Relaxed crystal structures

KTa14Nb8Bi4 (P4/mmm), relaxed in r2SCAN:
{"group": "P4/mmm", "cell": {"a": 4.798, "c": 25.035}, "sites": [["K", "1a", 0, 0, 0], ["Bi", "4i", 0, 0.5, 0.1123], ["Nb", "2g", 0, 0, 0.1858], ["Nb", "2h", 0.5, 0.5, 0.1861], ["Nb", "4i", 0, 0.5, 0.2443], ["Ta", "2g", 0, 0, 0.3076], ["Ta", "2h", 0.5, 0.5, 0.3076], ["Ta", "4i", 0, 0.5, 0.373], ["Ta", "2g", 0, 0, 0.4358], ["Ta", "2h", 0.5, 0.5, 0.4359], ["Ta", "2e", 0, 0.5, 0.5]]}

Ta14Nb8HgBi4 (P4/mmm), relaxed in r2SCAN:
{"group": "P4/mmm", "cell": {"a": 4.797, "c": 24.887}, "sites": [["Hg", "1a", 0, 0, 0], ["Bi", "4i", 0, 0.5, 0.11], ["Nb", "2g", 0, 0, 0.1842], ["Nb", "2h", 0.5, 0.5, 0.1833], ["Nb", "4i", 0, 0.5, 0.2427], ["Ta", "2g", 0, 0, 0.3065], ["Ta", "2h", 0.5, 0.5, 0.3066], ["Ta", "4i", 0, 0.5, 0.3722], ["Ta", "2g", 0, 0, 0.4353], ["Ta", "2h", 0.5, 0.5, 0.4354], ["Ta", "2e", 0, 0.5, 0.5]]}

Ta18Nb8HgBi4 (P4/mmm), relaxed in r2SCAN:
{"group": "P4/mmm", "cell": {"a": 4.774, "c": 28.274}, "sites": [["Hg", "1a", 0, 0, 0], ["Bi", "4i", 0, 0.5, 0.0972], ["Nb", "2g", 0, 0, 0.163], ["Nb", "2h", 0.5, 0.5, 0.1623], ["Nb", "4i", 0, 0.5, 0.2147], ["Ta", "2g", 0, 0, 0.2712], ["Ta", "2h", 0.5, 0.5, 0.2713], ["Ta", "4i", 0, 0.5, 0.3293], ["Ta", "2g", 0, 0, 0.3856], ["Ta", "2h", 0.5, 0.5, 0.3856], ["Ta", "4i", 0, 0.5, 0.4429], ["Ta", "1b", 0, 0, 0.5], ["Ta", "1d", 0.5, 0.5, 0.5]]}

Ta10Nb5HgBi2 (P4/mmm), relaxed in r2SCAN:
{"group": "P4/mmm", "cell": {"a": 3.355, "c": 32.222}, "sites": [["Hg", "1a", 0, 0, 0], ["Bi", "2h", 0.5, 0.5, 0.0921], ["Nb", "2g", 0, 0, 0.1514], ["Nb", "2h", 0.5, 0.5, 0.1973], ["Ta", "2g", 0, 0, 0.2468], ["Ta", "2h", 0.5, 0.5, 0.2987], ["Ta", "2g", 0, 0, 0.3485], ["Ta", "2h", 0.5, 0.5, 0.3988], ["Ta", "2g", 0, 0, 0.4499], ["Nb", "1d", 0.5, 0.5, 0.5]]}

KTa9Nb4Bi2 (P4/nmm), relaxed in r2SCAN:
{"group": "P4/nmm", "origin": 2, "cell": {"a": 4.777, "c": 32.291}, "sites": [["K", "2c", 0.25, 0.25, 0.0633], ["Bi", "4f", 0.75, 0.25, 0.1475], ["Nb", "2c", 0.25, 0.25, 0.2046], ["Nb", "2c", 0.25, 0.25, 0.7951], ["Nb", "4f", 0.75, 0.25, 0.2504], ["Ta", "2c", 0.25, 0.25, 0.2997], ["Ta", "2c", 0.25, 0.25, 0.7003], ["Ta", "4f", 0.75, 0.25, 0.3506], ["Ta", "2c", 0.25, 0.25, 0.3999], ["Ta", "2c", 0.25, 0.25, 0.6001], ["Ta", "4f", 0.75, 0.25, 0.45], ["Ta", "2c", 0.25, 0.25, 0.5]]}

BaTa9Nb4Bi2 (P4/nmm), no spin, relaxed in r2SCAN:
{"group": "P4/nmm", "origin": 2, "cell": {"a": 4.798, "c": 31.591}, "sites": [["Ba", "2c", 0.25, 0.25, 0.061], ["Bi", "4f", 0.75, 0.25, 0.143], ["Nb", "2c", 0.25, 0.25, 0.1995], ["Nb", "2c", 0.25, 0.25, 0.7998], ["Nb", "4f", 0.75, 0.25, 0.2465], ["Ta", "2c", 0.25, 0.25, 0.297], ["Ta", "2c", 0.25, 0.25, 0.7032], ["Ta", "4f", 0.75, 0.25, 0.3483], ["Ta", "2c", 0.25, 0.25, 0.3984], ["Ta", "2c", 0.25, 0.25, 0.6016], ["Ta", "4f", 0.75, 0.25, 0.4493], ["Ta", "2c", 0.25, 0.25, 0.4999]]}

CsTa28Nb16Bi8 (P4/mmm), relaxed in r2SCAN:
{"group": "P4/mmm", "cell": {"a": 6.772, "c": 25.951}, "sites": [["Cs", "1a", 0, 0, 0], ["Bi", "8r", 0.2508, 0.2508, 0.1246], ["Nb", "2g", 0, 0, 0.1963], ["Nb", "2h", 0.5, 0.5, 0.1961], ["Nb", "4i", 0, 0.5, 0.1963], ["Nb", "8r", 0.25, 0.25, 0.2525], ["Ta", "2g", 0, 0, 0.3138], ["Ta", "2h", 0.5, 0.5, 0.3138], ["Ta", "4i", 0, 0.5, 0.3138], ["Ta", "8r", 0.25, 0.25, 0.377], ["Ta", "2g", 0, 0, 0.4378], ["Ta", "2h", 0.5, 0.5, 0.4378], ["Ta", "4i", 0, 0.5, 0.4378], ["Ta", "4k", 0.25, 0.25, 0.5]]}

CsTa28Nb16Sb8 (P4/mmm), relaxed in r2SCAN:
{"group": "P4/mmm", "cell": {"a": 6.786, "c": 25.31}, "sites": [["Cs", "1a", 0, 0, 0], ["Sb", "8r", 0.2505, 0.2505, 0.1248], ["Nb", "2g", 0, 0, 0.1869], ["Nb", "2h", 0.5, 0.5, 0.1865], ["Nb", "4i", 0, 0.5, 0.1866], ["Nb", "8r", 0.25, 0.25, 0.2469], ["Ta", "2g", 0, 0, 0.3102], ["Ta", "2h", 0.5, 0.5, 0.3102], ["Ta", "4i", 0, 0.5, 0.3103], ["Ta", "8r", 0.25, 0.25, 0.3743], ["Ta", "2g", 0, 0, 0.4364], ["Ta", "2h", 0.5, 0.5, 0.4364], ["Ta", "4i", 0, 0.5, 0.4364], ["Ta", "4k", 0.25, 0.25, 0.5]]}

CsTa35Nb20Bi10 (P4/m), relaxed in r2SCAN:
{"group": "P4/m", "cell": {"a": 7.575, "c": 25.894}, "sites": [["Cs", "1a", 0, 0, 0], ["Bi", "8l", 0.3012, 0.101, 0.1244], ["Bi", "2h", 0.5, 0.5, 0.1235], ["Nb", "2g", 0, 0, 0.1957], ["Nb", "8l", 0.2001, 0.4001, 0.1958], ["Nb", "8l", 0.3, 0.1, 0.2522], ["Nb", "2h", 0.5, 0.5, 0.2521], ["Ta", "2g", 0, 0, 0.3135], ["Ta", "8l", 0.2, 0.4, 0.3137], ["Ta", "8l", 0.3, 0.1, 0.3769], ["Ta", "2h", 0.5, 0.5, 0.3769], ["Ta", "2g", 0, 0, 0.4378], ["Ta", "8l", 0.2, 0.4, 0.4378], ["Ta", "4k", 0.3, 0.1, 0.5], ["Ta", "1d", 0.5, 0.5, 0.5]]}

CsTa28Nb16Bi8 (Cmmm), relaxed in r2SCAN:
{"group": "Cmmm", "cell": {"a": 4.785, "b": 97.691, "c": 4.785}, "sites": [["Cs", "2a", 0, 0, 0], ["Bi", "4j", 0, 0.0325, 0.5], ["Bi", "4i", 0, 0.4675, 0], ["Nb", "4i", 0, 0.0515, 0], ["Nb", "4j", 0, 0.4484, 0.5], ["Nb", "4j", 0, 0.0665, 0.5], ["Nb", "4i", 0, 0.4335, 0], ["Ta", "4i", 0, 0.0828, 0], ["Ta", "4j", 0, 0.4172, 0.5], ["Ta", "4j", 0, 0.0996, 0.5], ["Ta", "4i", 0, 0.4004, 0], ["Ta", "4i", 0, 0.1158, 0], ["Ta", "4j", 0, 0.3842, 0.5], ["Ta", "4j", 0, 0.1324, 0.5], ["Ta", "4i", 0, 0.3676, 0], ["Ta", "4i", 0, 0.1489, 0], ["Ta", "4j", 0, 0.3511, 0.5], ["Ta", "4j", 0, 0.1651, 0.5], ["Ta", "4i", 0, 0.3349, 0], ["Ta", "4i", 0, 0.182, 0], ["Ta", "4j", 0, 0.318, 0.5], ["Nb", "4j", 0, 0.1983, 0.5], ["Nb", "4i", 0, 0.3017, 0], ["Nb", "4i", 0, 0.2132, 0], ["Nb", "4j", 0, 0.2868, 0.5], ["Bi", "4j", 0, 0.2324, 0.5], ["Bi", "4i", 0, 0.2676, 0]]}

CsTa28Nb16Bi8 (Amm2), relaxed in r2SCAN:
{"group": "Amm2", "cell": {"a": 4.78, "b": 4.779, "c": 97.998}, "sites": [["Cs", "2a", 0, 0, -0.0009], ["Bi", "2b", 0.5, 0, 0.0318], ["Bi", "2a", 0, 0, 0.5318], ["Nb", "2a", 0, 0, 0.0511], ["Nb", "2b", 0.5, 0, 0.5512], ["Nb", "2b", 0.5, 0, 0.0661], ["Nb", "2a", 0, 0, 0.5661], ["Nb", "2a", 0, 0, 0.0811], ["Nb", "2b", 0.5, 0, 0.5811], ["Bi", "2b", 0.5, 0, 0.1007], ["Bi", "2a", 0, 0, 0.6007], ["Bi", "2a", 0, 0, 0.136], ["Bi", "2b", 0.5, 0, 0.636], ["Nb", "2b", 0.5, 0, 0.1551], ["Nb", "2a", 0, 0, 0.6551], ["Nb", "2a", 0, 0, 0.1701], ["Nb", "2b", 0.5, 0, 0.6701], ["Ta", "2b", 0.5, 0, 0.1864], ["Ta", "2a", 0, 0, 0.6864], ["Ta", "2a", 0, 0, 0.2031], ["Ta", "2b", 0.5, 0, 0.7031], ["Ta", "2b", 0.5, 0, 0.2193], ["Ta", "2a", 0, 0, 0.7193], ["Ta", "2a", 0, 0, 0.2358], ["Ta", "2b", 0.5, 0, 0.7358], ["Ta", "2b", 0.5, 0, 0.2523], ["Ta", "2a", 0, 0, 0.7523], ["Ta", "2a", 0, 0, 0.2686], ["Ta", "2b", 0.5, 0, 0.7686], ["Ta", "2b", 0.5, 0, 0.2851], ["Ta", "2a", 0, 0, 0.7851], ["Nb", "2a", 0, 0, 0.3015], ["Nb", "2b", 0.5, 0, 0.8015], ["Ta", "2b", 0.5, 0, 0.3178], ["Ta", "2a", 0, 0, 0.8178], ["Ta", "2a", 0, 0, 0.3343], ["Ta", "2b", 0.5, 0, 0.8343], ["Ta", "2b", 0.5, 0, 0.3507], ["Ta", "2a", 0, 0, 0.8507], ["Ta", "2a", 0, 0, 0.3671], ["Ta", "2b", 0.5, 0, 0.8671], ["Ta", "2b", 0.5, 0, 0.3836], ["Ta", "2a", 0, 0, 0.8836], ["Ta", "2a", 0, 0, 0.3998], ["Ta", "2b", 0.5, 0, 0.8998], ["Ta", "2b", 0.5, 0, 0.4166], ["Ta", "2a", 0, 0, 0.9166], ["Nb", "2a", 0, 0, 0.4328], ["Nb", "2b", 0.5, 0, 0.9328], ["Nb", "2b", 0.5, 0, 0.4477], ["Nb", "2a", 0, 0, 0.9478], ["Bi", "2a", 0, 0, 0.4668], ["Bi", "2b", 0.5, 0, 0.9668]]}
